Relaxed structures from a DFT study of the reaction C2H2(g) → C2H2* (addition to dangling bonds; one C atom bonds to each site) at an atom of a step's edge and a top atom bonded to it (bare Si and bare C) on otherwise H-covered 4H-SiC(000-1) with bilayer steps

They can include metastable forms and reference structures, such as a clean host or a free molecule. Learned potentials proposed many of the starting structures, and made any amorphous part.

A slab (C80H70Si80), relaxed in r2SCAN+rVV10 with the first 96 atoms held:
230
Lattice="12.2996 0 0 0 21.3035 0 0 0 25" pbc="T T F"
H 0 0 6
H 3.075 0 6
H 6.15 0 6
H 9.225 0 6
H 1.537 2.663 6
H 4.612 2.663 6
H 7.687 2.663 6
H 10.762 2.663 6
H 0 5.326 6
H 3.075 5.326 6
H 6.15 5.326 6
H 9.225 5.326 6
H 1.537 7.989 6
H 4.612 7.989 6
H 7.687 7.989 6
H 10.762 7.989 6
H 0 10.652 6
H 3.075 10.652 6
H 6.15 10.652 6
H 9.225 10.652 6
H 1.537 13.315 6
H 4.612 13.315 6
H 7.687 13.315 6
H 10.762 13.315 6
H 0 15.978 6
H 3.075 15.978 6
H 6.15 15.978 6
H 9.225 15.978 6
H 1.537 18.641 6
H 4.612 18.641 6
H 7.687 18.641 6
H 10.762 18.641 6
Si 0 0 7.49
Si 3.075 0 7.49
Si 6.15 0 7.49
Si 9.225 0 7.49
Si 1.537 2.663 7.49
Si 4.612 2.663 7.49
Si 7.687 2.663 7.49
Si 10.762 2.663 7.49
Si 0 5.326 7.49
Si 3.075 5.326 7.49
Si 6.15 5.326 7.49
Si 9.225 5.326 7.49
Si 1.537 7.989 7.49
Si 4.612 7.989 7.49
Si 7.687 7.989 7.49
Si 10.762 7.989 7.49
Si 0 10.652 7.49
Si 3.075 10.652 7.49
Si 6.15 10.652 7.49
Si 9.225 10.652 7.49
Si 1.537 13.315 7.49
Si 4.612 13.315 7.49
Si 7.687 13.315 7.49
Si 10.762 13.315 7.49
Si 0 15.978 7.49
Si 3.075 15.978 7.49
Si 6.15 15.978 7.49
Si 9.225 15.978 7.49
Si 1.537 18.641 7.49
Si 4.612 18.641 7.49
Si 7.687 18.641 7.49
Si 10.762 18.641 7.49
C 0 1.775 8.117
C 3.075 1.775 8.117
C 6.15 1.775 8.117
C 9.225 1.775 8.117
C 1.537 4.438 8.117
C 4.612 4.438 8.117
C 7.687 4.438 8.117
C 10.762 4.438 8.117
C 0 7.101 8.117
C 3.075 7.101 8.117
C 6.15 7.101 8.117
C 9.225 7.101 8.117
C 1.537 9.764 8.117
C 4.612 9.764 8.117
C 7.687 9.764 8.117
C 10.762 9.764 8.117
C 0 12.427 8.117
C 3.075 12.427 8.117
C 6.15 12.427 8.117
C 9.225 12.427 8.117
C 1.537 15.09 8.117
C 4.612 15.09 8.117
C 7.687 15.09 8.117
C 10.762 15.09 8.117
C 0 17.753 8.117
C 3.075 17.753 8.117
C 6.15 17.753 8.117
C 9.225 17.753 8.117
C 1.537 20.416 8.117
C 4.612 20.416 8.117
C 7.687 20.416 8.117
C 10.762 20.416 8.117
Si 0 1.778 10.002
Si 3.075 1.779 10.002
Si 6.15 1.778 10.002
Si 9.225 1.778 10.002
Si 1.537 4.442 9.999
Si 4.611 4.441 9.999
Si 7.688 4.438 9.999
Si 10.763 4.44 9.998
Si 0.002 7.104 10
Si 3.07 7.11 10.001
Si 6.151 7.095 9.998
Si 9.228 7.101 9.999
Si 1.537 9.759 10
Si 4.585 9.772 10.004
Si 7.708 9.764 9.99
Si 10.769 9.761 9.999
Si 0.004 12.421 9.999
Si 3.078 12.422 10.003
Si 6.138 12.422 10.001
Si 9.229 12.424 9.997
Si 1.539 15.088 10.009
Si 4.612 15.088 10.009
Si 7.686 15.088 10.008
Si 10.764 15.088 10.008
Si 0.001 17.746 10.015
Si 3.075 17.745 10.015
Si 6.15 17.745 10.015
Si 9.225 17.746 10.014
Si 1.538 20.421 9.986
Si 4.612 20.421 9.986
Si 7.687 20.421 9.986
Si 10.762 20.421 9.986
C 1.538 0.889 10.591
C 4.612 0.889 10.591
C 7.687 0.889 10.591
C 10.762 0.888 10.591
C 0 3.554 10.591
C 3.075 3.555 10.592
C 6.149 3.555 10.592
C 9.225 3.554 10.591
C 1.537 6.214 10.583
C 4.613 6.22 10.586
C 7.687 6.216 10.586
C 10.763 6.214 10.583
C -0.001 8.872 10.631
C 3.063 8.87 10.623
C 6.158 8.87 10.622
C 9.229 8.872 10.63
C 1.538 11.532 10.63
C 4.609 11.543 10.644
C 7.688 11.533 10.629
C 10.763 11.532 10.629
C 0 14.194 10.628
C 3.075 14.195 10.63
C 6.151 14.195 10.629
C 9.225 14.194 10.629
C 0 19.537 10.568
C 3.075 19.536 10.567
C 6.15 19.536 10.568
C 9.225 19.536 10.567
C 1.538 16.866 10.664
C 4.613 16.866 10.664
C 7.688 16.865 10.664
C 10.763 16.866 10.664
H 1.538 0.883 11.692
H 4.612 0.882 11.692
H 7.687 0.883 11.692
H 10.763 0.883 11.692
H 0 3.558 11.692
H 3.074 3.558 11.693
H 6.149 3.555 11.693
H 9.226 3.556 11.693
H 1.539 6.203 11.682
H 4.608 6.21 11.687
H 7.69 6.202 11.687
H 10.765 6.198 11.682
H 0 19.583 11.662
H 3.075 19.583 11.661
H 6.15 19.583 11.662
H 9.225 19.583 11.661
Si 6.089 9.19 12.426
Si 0.011 8.865 12.514
Si 3.108 8.883 12.527
Si 9.234 8.862 12.506
Si 1.541 11.508 12.522
Si 7.696 11.544 12.513
Si 10.771 11.512 12.519
Si 0.003 14.169 12.517
Si 3.078 14.163 12.519
Si 6.148 14.169 12.517
Si 9.227 14.176 12.516
Si 4.608 11.478 12.576
Si 1.54 16.837 12.566
Si 4.613 16.838 12.566
Si 7.688 16.84 12.565
Si 10.764 16.841 12.565
H 3.066 7.466 13.009
H 9.226 7.463 13.036
H 12.295 7.461 13.033
C 1.543 9.732 13.117
C 7.69 9.724 13.121
C 10.763 9.731 13.12
C 0.003 12.394 13.116
C 3.071 12.392 13.127
C 6.156 12.395 13.122
C 9.235 12.396 13.12
C 1.54 15.044 13.115
C 4.613 15.045 13.116
C 7.688 15.046 13.115
C 10.765 15.047 13.115
C 4.603 9.719 13.151
C 0.002 17.597 13.314
C 3.076 17.596 13.314
C 6.15 17.597 13.314
C 9.226 17.598 13.313
H 0.004 18.687 13.299
H 3.076 18.687 13.299
H 6.15 18.687 13.299
H 9.226 18.688 13.299
H 1.557 9.737 14.216
H 10.765 9.734 14.219
H 7.629 9.755 14.215
H 0.004 12.4 14.216
H 3.057 12.393 14.227
H 6.172 12.403 14.222
H 9.229 12.403 14.22
H 1.539 15.032 14.216
H 4.614 15.033 14.217
H 7.688 15.035 14.216
H 10.765 15.036 14.216
H 0.001 17.298 14.371
H 3.076 17.297 14.371
H 6.15 17.299 14.371
H 9.226 17.299 14.37

A slab (C82H72Si80), relaxed in r2SCAN+rVV10 with the first 96 atoms held:
234
Lattice="12.2996 0 0 0 21.3035 0 0 0 25" pbc="T T F"
H 0 0 6
H 3.075 0 6
H 6.15 0 6
H 9.225 0 6
H 1.537 2.663 6
H 4.612 2.663 6
H 7.687 2.663 6
H 10.762 2.663 6
H 0 5.326 6
H 3.075 5.326 6
H 6.15 5.326 6
H 9.225 5.326 6
H 1.537 7.989 6
H 4.612 7.989 6
H 7.687 7.989 6
H 10.762 7.989 6
H 0 10.652 6
H 3.075 10.652 6
H 6.15 10.652 6
H 9.225 10.652 6
H 1.537 13.315 6
H 4.612 13.315 6
H 7.687 13.315 6
H 10.762 13.315 6
H 0 15.978 6
H 3.075 15.978 6
H 6.15 15.978 6
H 9.225 15.978 6
H 1.537 18.641 6
H 4.612 18.641 6
H 7.687 18.641 6
H 10.762 18.641 6
Si 0 0 7.49
Si 3.075 0 7.49
Si 6.15 0 7.49
Si 9.225 0 7.49
Si 1.537 2.663 7.49
Si 4.612 2.663 7.49
Si 7.687 2.663 7.49
Si 10.762 2.663 7.49
Si 0 5.326 7.49
Si 3.075 5.326 7.49
Si 6.15 5.326 7.49
Si 9.225 5.326 7.49
Si 1.537 7.989 7.49
Si 4.612 7.989 7.49
Si 7.687 7.989 7.49
Si 10.762 7.989 7.49
Si 0 10.652 7.49
Si 3.075 10.652 7.49
Si 6.15 10.652 7.49
Si 9.225 10.652 7.49
Si 1.537 13.315 7.49
Si 4.612 13.315 7.49
Si 7.687 13.315 7.49
Si 10.762 13.315 7.49
Si 0 15.978 7.49
Si 3.075 15.978 7.49
Si 6.15 15.978 7.49
Si 9.225 15.978 7.49
Si 1.537 18.641 7.49
Si 4.612 18.641 7.49
Si 7.687 18.641 7.49
Si 10.762 18.641 7.49
C 0 1.775 8.117
C 3.075 1.775 8.117
C 6.15 1.775 8.117
C 9.225 1.775 8.117
C 1.537 4.438 8.117
C 4.612 4.438 8.117
C 7.687 4.438 8.117
C 10.762 4.438 8.117
C 0 7.101 8.117
C 3.075 7.101 8.117
C 6.15 7.101 8.117
C 9.225 7.101 8.117
C 1.537 9.764 8.117
C 4.612 9.764 8.117
C 7.687 9.764 8.117
C 10.762 9.764 8.117
C 0 12.427 8.117
C 3.075 12.427 8.117
C 6.15 12.427 8.117
C 9.225 12.427 8.117
C 1.537 15.09 8.117
C 4.612 15.09 8.117
C 7.687 15.09 8.117
C 10.762 15.09 8.117
C 0 17.753 8.117
C 3.075 17.753 8.117
C 6.15 17.753 8.117
C 9.225 17.753 8.117
C 1.537 20.416 8.117
C 4.612 20.416 8.117
C 7.687 20.416 8.117
C 10.762 20.416 8.117
Si 0 1.778 10.002
Si 3.075 1.779 10.002
Si 6.149 1.779 10.003
Si 9.225 1.777 10.002
Si 1.537 4.441 9.999
Si 4.611 4.441 9.999
Si 7.687 4.438 9.998
Si 10.763 4.44 9.998
Si 0.002 7.104 10
Si 3.07 7.109 10
Si 6.151 7.095 9.998
Si 9.228 7.101 9.997
Si 1.537 9.76 9.999
Si 4.59 9.77 10.008
Si 7.703 9.762 9.993
Si 10.769 9.763 9.998
Si 0.004 12.423 9.998
Si 3.079 12.422 10.002
Si 6.139 12.422 10.001
Si 9.227 12.424 9.997
Si 1.539 15.088 10.009
Si 4.612 15.087 10.009
Si 7.686 15.088 10.008
Si 10.763 15.089 10.008
Si 0.001 17.746 10.014
Si 3.075 17.746 10.015
Si 6.15 17.745 10.014
Si 9.225 17.746 10.014
Si 1.538 20.421 9.986
Si 4.612 20.421 9.986
Si 7.687 20.421 9.986
Si 10.762 20.421 9.986
C 1.538 0.889 10.591
C 4.612 0.889 10.591
C 7.687 0.889 10.591
C 10.762 0.888 10.59
C 0 3.554 10.591
C 3.075 3.555 10.592
C 6.149 3.555 10.592
C 9.225 3.554 10.591
C 1.537 6.214 10.583
C 4.612 6.219 10.583
C 7.689 6.215 10.58
C 10.763 6.215 10.582
C -0.001 8.873 10.631
C 3.061 8.871 10.623
C 6.159 8.865 10.636
C 9.23 8.873 10.628
C 1.537 11.534 10.629
C 4.61 11.542 10.641
C 7.688 11.532 10.629
C 10.763 11.533 10.629
C 0 14.195 10.628
C 3.075 14.196 10.629
C 6.15 14.194 10.629
C 9.225 14.194 10.629
C 0 19.537 10.567
C 3.075 19.536 10.567
C 6.15 19.536 10.567
C 9.225 19.536 10.567
C 1.538 16.866 10.664
C 4.613 16.866 10.664
C 7.688 16.866 10.664
C 10.762 16.866 10.664
H 1.537 0.883 11.692
H 4.612 0.883 11.692
H 7.687 0.883 11.692
H 10.762 0.882 11.692
H 0.001 3.557 11.693
H 3.076 3.559 11.693
H 6.149 3.561 11.693
H 9.225 3.555 11.693
H 1.537 6.203 11.682
H 4.616 6.202 11.683
H 7.681 6.202 11.678
H 10.768 6.2 11.681
H 0 19.583 11.661
H 3.075 19.583 11.661
H 6.15 19.583 11.661
H 9.225 19.583 11.661
Si 0.01 8.871 12.512
Si 3.104 8.904 12.523
Si 9.237 8.872 12.501
Si 6.089 9.145 12.457
Si 1.54 11.516 12.521
Si 7.693 11.537 12.515
Si 10.77 11.518 12.518
Si 0.002 14.173 12.517
Si 3.078 14.164 12.518
Si 6.148 14.167 12.517
Si 9.226 14.176 12.516
Si 4.608 11.475 12.57
Si 1.54 16.839 12.565
Si 4.613 16.838 12.565
Si 7.687 16.84 12.565
Si 10.763 16.842 12.565
H 3.04 7.483 13.013
H 9.266 7.469 13.021
H 12.296 7.468 13.037
C 1.538 9.74 13.116
C 7.691 9.72 13.125
C 10.764 9.738 13.119
C 0.001 12.4 13.116
C 3.072 12.393 13.124
C 6.154 12.392 13.121
C 9.232 12.395 13.119
C 1.54 15.046 13.115
C 4.613 15.046 13.115
C 7.687 15.046 13.114
C 10.763 15.049 13.115
C 4.599 9.723 13.153
C 0.002 17.597 13.314
C 3.076 17.597 13.314
C 6.15 17.597 13.314
C 9.225 17.598 13.314
H 0.003 18.688 13.303
H 3.078 18.688 13.302
H 6.15 18.687 13.302
H 9.223 18.689 13.302
H 7.848 6.241 14.119
C 6.809 6.469 14.134
C 5.644 6.769 14.154
H 4.605 7.009 14.187
H 1.555 9.746 14.215
H 7.643 9.748 14.22
H 10.763 9.74 14.218
H 0.003 12.406 14.216
H 3.06 12.394 14.224
H 6.166 12.399 14.222
H 9.228 12.403 14.219
H 1.539 15.034 14.216
H 4.613 15.032 14.216
H 7.687 15.034 14.215
H 10.763 15.038 14.216
H 0.001 17.296 14.37
H 3.076 17.296 14.37
H 6.15 17.296 14.37
H 9.225 17.297 14.37

A slab (C82H72Si80), relaxed in r2SCAN+rVV10 with the first 96 atoms held:
234
Lattice="12.2996 0 0 0 21.3035 0 0 0 25" pbc="T T F"
H 0 0 6
H 3.075 0 6
H 6.15 0 6
H 9.225 0 6
H 1.537 2.663 6
H 4.612 2.663 6
H 7.687 2.663 6
H 10.762 2.663 6
H 0 5.326 6
H 3.075 5.326 6
H 6.15 5.326 6
H 9.225 5.326 6
H 1.537 7.989 6
H 4.612 7.989 6
H 7.687 7.989 6
H 10.762 7.989 6
H 0 10.652 6
H 3.075 10.652 6
H 6.15 10.652 6
H 9.225 10.652 6
H 1.537 13.315 6
H 4.612 13.315 6
H 7.687 13.315 6
H 10.762 13.315 6
H 0 15.978 6
H 3.075 15.978 6
H 6.15 15.978 6
H 9.225 15.978 6
H 1.537 18.641 6
H 4.612 18.641 6
H 7.687 18.641 6
H 10.762 18.641 6
Si 0 0 7.49
Si 3.075 0 7.49
Si 6.15 0 7.49
Si 9.225 0 7.49
Si 1.537 2.663 7.49
Si 4.612 2.663 7.49
Si 7.687 2.663 7.49
Si 10.762 2.663 7.49
Si 0 5.326 7.49
Si 3.075 5.326 7.49
Si 6.15 5.326 7.49
Si 9.225 5.326 7.49
Si 1.537 7.989 7.49
Si 4.612 7.989 7.49
Si 7.687 7.989 7.49
Si 10.762 7.989 7.49
Si 0 10.652 7.49
Si 3.075 10.652 7.49
Si 6.15 10.652 7.49
Si 9.225 10.652 7.49
Si 1.537 13.315 7.49
Si 4.612 13.315 7.49
Si 7.687 13.315 7.49
Si 10.762 13.315 7.49
Si 0 15.978 7.49
Si 3.075 15.978 7.49
Si 6.15 15.978 7.49
Si 9.225 15.978 7.49
Si 1.537 18.641 7.49
Si 4.612 18.641 7.49
Si 7.687 18.641 7.49
Si 10.762 18.641 7.49
C 0 1.775 8.117
C 3.075 1.775 8.117
C 6.15 1.775 8.117
C 9.225 1.775 8.117
C 1.537 4.438 8.117
C 4.612 4.438 8.117
C 7.687 4.438 8.117
C 10.762 4.438 8.117
C 0 7.101 8.117
C 3.075 7.101 8.117
C 6.15 7.101 8.117
C 9.225 7.101 8.117
C 1.537 9.764 8.117
C 4.612 9.764 8.117
C 7.687 9.764 8.117
C 10.762 9.764 8.117
C 0 12.427 8.117
C 3.075 12.427 8.117
C 6.15 12.427 8.117
C 9.225 12.427 8.117
C 1.537 15.09 8.117
C 4.612 15.09 8.117
C 7.687 15.09 8.117
C 10.762 15.09 8.117
C 0 17.753 8.117
C 3.075 17.753 8.117
C 6.15 17.753 8.117
C 9.225 17.753 8.117
C 1.537 20.416 8.117
C 4.612 20.416 8.117
C 7.687 20.416 8.117
C 10.762 20.416 8.117
Si 0 1.778 10.002
Si 3.075 1.779 10.002
Si 6.149 1.778 10.002
Si 9.225 1.777 10.002
Si 1.537 4.441 9.999
Si 4.611 4.442 9.999
Si 7.687 4.438 9.998
Si 10.764 4.44 9.998
Si 0.002 7.104 10
Si 3.07 7.109 10.001
Si 6.151 7.094 9.999
Si 9.228 7.102 9.998
Si 1.537 9.76 9.999
Si 4.589 9.77 10.007
Si 7.704 9.762 9.993
Si 10.769 9.762 9.998
Si 0.004 12.422 9.998
Si 3.079 12.422 10.002
Si 6.139 12.422 10.001
Si 9.228 12.424 9.997
Si 1.539 15.088 10.009
Si 4.612 15.087 10.009
Si 7.686 15.088 10.008
Si 10.764 15.089 10.008
Si 0.001 17.746 10.014
Si 3.075 17.745 10.015
Si 6.15 17.745 10.014
Si 9.225 17.746 10.014
Si 1.538 20.421 9.986
Si 4.612 20.421 9.986
Si 7.687 20.421 9.986
Si 10.762 20.421 9.986
C 1.538 0.889 10.59
C 4.612 0.889 10.591
C 7.687 0.889 10.591
C 10.762 0.888 10.59
C 0 3.554 10.591
C 3.075 3.554 10.591
C 6.149 3.555 10.591
C 9.225 3.554 10.59
C 1.537 6.214 10.583
C 4.612 6.219 10.585
C 7.689 6.216 10.58
C 10.763 6.215 10.582
C 3.062 8.871 10.623
C 6.159 8.866 10.633
C 9.23 8.873 10.629
C 12.298 8.873 10.631
C 1.537 11.533 10.629
C 4.609 11.542 10.641
C 7.688 11.532 10.629
C 10.763 11.533 10.629
C 0 14.195 10.628
C 3.075 14.196 10.629
C 6.15 14.194 10.629
C 9.225 14.194 10.629
C 0 19.536 10.567
C 3.075 19.536 10.567
C 6.15 19.536 10.567
C 9.225 19.536 10.567
C 1.538 16.866 10.664
C 4.613 16.866 10.664
C 7.688 16.866 10.664
C 10.762 16.866 10.664
H 1.538 0.883 11.692
H 4.612 0.883 11.692
H 7.687 0.883 11.692
H 10.762 0.882 11.692
H 0.001 3.557 11.692
H 3.074 3.555 11.692
H 6.149 3.56 11.693
H 9.224 3.554 11.692
H 1.538 6.204 11.682
H 4.616 6.203 11.685
H 7.681 6.205 11.679
H 10.767 6.2 11.682
H 0 19.583 11.661
H 3.075 19.583 11.661
H 6.15 19.583 11.661
H 9.225 19.583 11.661
Si 6.09 9.156 12.449
Si 0.01 8.87 12.513
Si 3.105 8.901 12.522
Si 9.235 8.87 12.503
Si 1.54 11.514 12.521
Si 7.694 11.539 12.515
Si 10.77 11.517 12.518
Si 0.003 14.172 12.517
Si 3.079 14.164 12.518
Si 6.148 14.167 12.517
Si 9.226 14.176 12.516
Si 4.608 11.475 12.571
Si 1.54 16.839 12.565
Si 4.613 16.838 12.565
Si 7.687 16.84 12.565
Si 10.763 16.842 12.565
H 3.045 7.481 13.014
H 9.251 7.468 13.027
H 12.297 7.467 13.036
C 1.539 9.739 13.116
C 7.69 9.723 13.124
C 10.764 9.737 13.119
C 0.002 12.398 13.116
C 3.072 12.392 13.124
C 6.154 12.393 13.121
C 9.233 12.396 13.119
C 1.54 15.046 13.115
C 4.613 15.046 13.115
C 7.687 15.046 13.114
C 10.764 15.049 13.115
C 4.6 9.721 13.154
C 0.002 17.597 13.314
C 3.076 17.597 13.314
C 6.15 17.597 13.314
C 9.225 17.598 13.314
H 0.004 18.688 13.302
H 3.077 18.688 13.302
H 6.15 18.687 13.302
H 9.223 18.689 13.302
H 7.847 6.025 14.182
C 6.834 6.347 14.195
C 5.698 6.741 14.218
H 1.555 9.745 14.215
H 7.637 9.748 14.219
H 10.766 9.742 14.218
H 0.003 12.404 14.216
H 3.06 12.393 14.225
H 6.167 12.4 14.222
H 9.229 12.404 14.219
H 1.539 15.034 14.216
H 4.613 15.033 14.216
H 7.687 15.035 14.215
H 10.764 15.037 14.216
H 4.685 7.069 14.257
H 0.001 17.296 14.37
H 3.076 17.296 14.37
H 6.15 17.296 14.37
H 9.225 17.297 14.37

A slab (C82H72Si80), relaxed in r2SCAN+rVV10 with the first 96 atoms held:
234
Lattice="12.2996 0 0 0 21.3035 0 0 0 25" pbc="T T F"
H 0 0 6
H 3.075 0 6
H 6.15 0 6
H 9.225 0 6
H 1.537 2.663 6
H 4.612 2.663 6
H 7.687 2.663 6
H 10.762 2.663 6
H 0 5.326 6
H 3.075 5.326 6
H 6.15 5.326 6
H 9.225 5.326 6
H 1.537 7.989 6
H 4.612 7.989 6
H 7.687 7.989 6
H 10.762 7.989 6
H 0 10.652 6
H 3.075 10.652 6
H 6.15 10.652 6
H 9.225 10.652 6
H 1.537 13.315 6
H 4.612 13.315 6
H 7.687 13.315 6
H 10.762 13.315 6
H 0 15.978 6
H 3.075 15.978 6
H 6.15 15.978 6
H 9.225 15.978 6
H 1.537 18.641 6
H 4.612 18.641 6
H 7.687 18.641 6
H 10.762 18.641 6
Si 0 0 7.49
Si 3.075 0 7.49
Si 6.15 0 7.49
Si 9.225 0 7.49
Si 1.537 2.663 7.49
Si 4.612 2.663 7.49
Si 7.687 2.663 7.49
Si 10.762 2.663 7.49
Si 0 5.326 7.49
Si 3.075 5.326 7.49
Si 6.15 5.326 7.49
Si 9.225 5.326 7.49
Si 1.537 7.989 7.49
Si 4.612 7.989 7.49
Si 7.687 7.989 7.49
Si 10.762 7.989 7.49
Si 0 10.652 7.49
Si 3.075 10.652 7.49
Si 6.15 10.652 7.49
Si 9.225 10.652 7.49
Si 1.537 13.315 7.49
Si 4.612 13.315 7.49
Si 7.687 13.315 7.49
Si 10.762 13.315 7.49
Si 0 15.978 7.49
Si 3.075 15.978 7.49
Si 6.15 15.978 7.49
Si 9.225 15.978 7.49
Si 1.537 18.641 7.49
Si 4.612 18.641 7.49
Si 7.687 18.641 7.49
Si 10.762 18.641 7.49
C 0 1.775 8.117
C 3.075 1.775 8.117
C 6.15 1.775 8.117
C 9.225 1.775 8.117
C 1.537 4.438 8.117
C 4.612 4.438 8.117
C 7.687 4.438 8.117
C 10.762 4.438 8.117
C 0 7.101 8.117
C 3.075 7.101 8.117
C 6.15 7.101 8.117
C 9.225 7.101 8.117
C 1.537 9.764 8.117
C 4.612 9.764 8.117
C 7.687 9.764 8.117
C 10.762 9.764 8.117
C 0 12.427 8.117
C 3.075 12.427 8.117
C 6.15 12.427 8.117
C 9.225 12.427 8.117
C 1.537 15.09 8.117
C 4.612 15.09 8.117
C 7.687 15.09 8.117
C 10.762 15.09 8.117
C 0 17.753 8.117
C 3.075 17.753 8.117
C 6.15 17.753 8.117
C 9.225 17.753 8.117
C 1.537 20.416 8.117
C 4.612 20.416 8.117
C 7.687 20.416 8.117
C 10.762 20.416 8.117
Si 0 1.778 10.002
Si 3.075 1.779 10.002
Si 6.15 1.778 10.002
Si 9.225 1.777 10.002
Si 1.537 4.441 9.999
Si 4.611 4.441 9.999
Si 7.688 4.438 9.999
Si 10.763 4.44 9.998
Si 0.002 7.104 10
Si 3.07 7.11 10.001
Si 6.151 7.095 9.998
Si 9.228 7.101 9.999
Si 1.537 9.76 10
Si 4.584 9.772 10.001
Si 7.708 9.765 9.99
Si 10.769 9.761 9.999
Si 0.004 12.421 9.999
Si 3.076 12.423 10.002
Si 6.14 12.423 10
Si 9.229 12.425 9.997
Si 1.539 15.088 10.009
Si 4.612 15.088 10.009
Si 7.686 15.088 10.008
Si 10.764 15.088 10.008
Si 0.001 17.746 10.015
Si 3.075 17.745 10.015
Si 6.15 17.745 10.015
Si 9.225 17.745 10.015
Si 1.538 20.421 9.986
Si 4.612 20.421 9.986
Si 7.687 20.421 9.986
Si 10.762 20.421 9.986
C 1.538 0.889 10.591
C 4.612 0.889 10.591
C 7.687 0.889 10.591
C 10.762 0.888 10.591
C 0 3.554 10.591
C 3.075 3.555 10.592
C 6.149 3.555 10.592
C 9.225 3.554 10.591
C 1.537 6.214 10.583
C 4.613 6.22 10.586
C 7.687 6.217 10.586
C 10.763 6.214 10.582
C -0.001 8.872 10.632
C 3.063 8.871 10.624
C 6.157 8.872 10.623
C 9.229 8.872 10.631
C 1.537 11.532 10.63
C 4.609 11.542 10.639
C 7.689 11.533 10.629
C 10.763 11.532 10.63
C 0 14.193 10.629
C 3.075 14.195 10.629
C 6.151 14.195 10.628
C 9.226 14.194 10.629
C 0 19.536 10.568
C 3.075 19.536 10.568
C 6.15 19.536 10.568
C 9.225 19.536 10.567
C 1.538 16.865 10.665
C 4.613 16.865 10.665
C 7.688 16.865 10.664
C 10.763 16.866 10.664
H 1.538 0.883 11.692
H 4.613 0.882 11.692
H 7.687 0.883 11.692
H 10.762 0.883 11.692
H 0 3.558 11.692
H 3.074 3.558 11.693
H 6.15 3.555 11.693
H 9.226 3.556 11.693
H 1.539 6.203 11.682
H 4.608 6.209 11.687
H 7.69 6.203 11.687
H 10.765 6.198 11.682
H 0 19.583 11.662
H 3.075 19.583 11.662
H 6.15 19.583 11.662
H 9.225 19.583 11.661
Si 6.09 9.192 12.425
Si 0.01 8.865 12.515
Si 3.106 8.883 12.527
Si 9.234 8.861 12.507
Si 1.541 11.509 12.523
Si 7.695 11.545 12.514
Si 10.771 11.512 12.52
Si 0.003 14.168 12.518
Si 3.079 14.162 12.518
Si 6.148 14.168 12.517
Si 9.227 14.175 12.517
Si 4.608 11.485 12.565
Si 1.54 16.836 12.566
Si 4.613 16.836 12.567
Si 7.688 16.839 12.566
Si 10.764 16.84 12.565
H 3.068 7.466 13.011
H 9.226 7.462 13.035
H 12.296 7.461 13.033
C 1.542 9.732 13.118
C 7.689 9.723 13.123
C 10.762 9.731 13.12
C 0.003 12.394 13.117
C 3.071 12.39 13.125
C 6.155 12.394 13.12
C 9.235 12.395 13.12
C 1.541 15.043 13.115
C 4.613 15.044 13.116
C 7.688 15.045 13.114
C 10.765 15.046 13.116
C 4.602 9.721 13.156
C 0.002 17.595 13.314
C 3.076 17.595 13.315
C 6.15 17.596 13.315
C 9.226 17.597 13.314
H 0.004 18.686 13.301
H 3.076 18.686 13.301
H 6.149 18.686 13.302
H 9.225 18.687 13.301
H 1.554 9.739 14.217
H 10.764 9.734 14.22
H 7.63 9.758 14.217
H 0.005 12.4 14.217
H 3.065 12.398 14.225
H 6.163 12.407 14.22
H 9.227 12.402 14.22
H 1.541 15.03 14.216
H 4.613 15.025 14.217
H 7.686 15.032 14.215
H 10.765 15.035 14.216
H 0.001 17.296 14.371
H 3.076 17.295 14.371
H 6.15 17.296 14.371
H 9.226 17.297 14.37
H 4.621 10.48 15.395
C 4.624 11.16 16.233
C 4.628 11.962 17.127
H 4.627 12.66 17.929
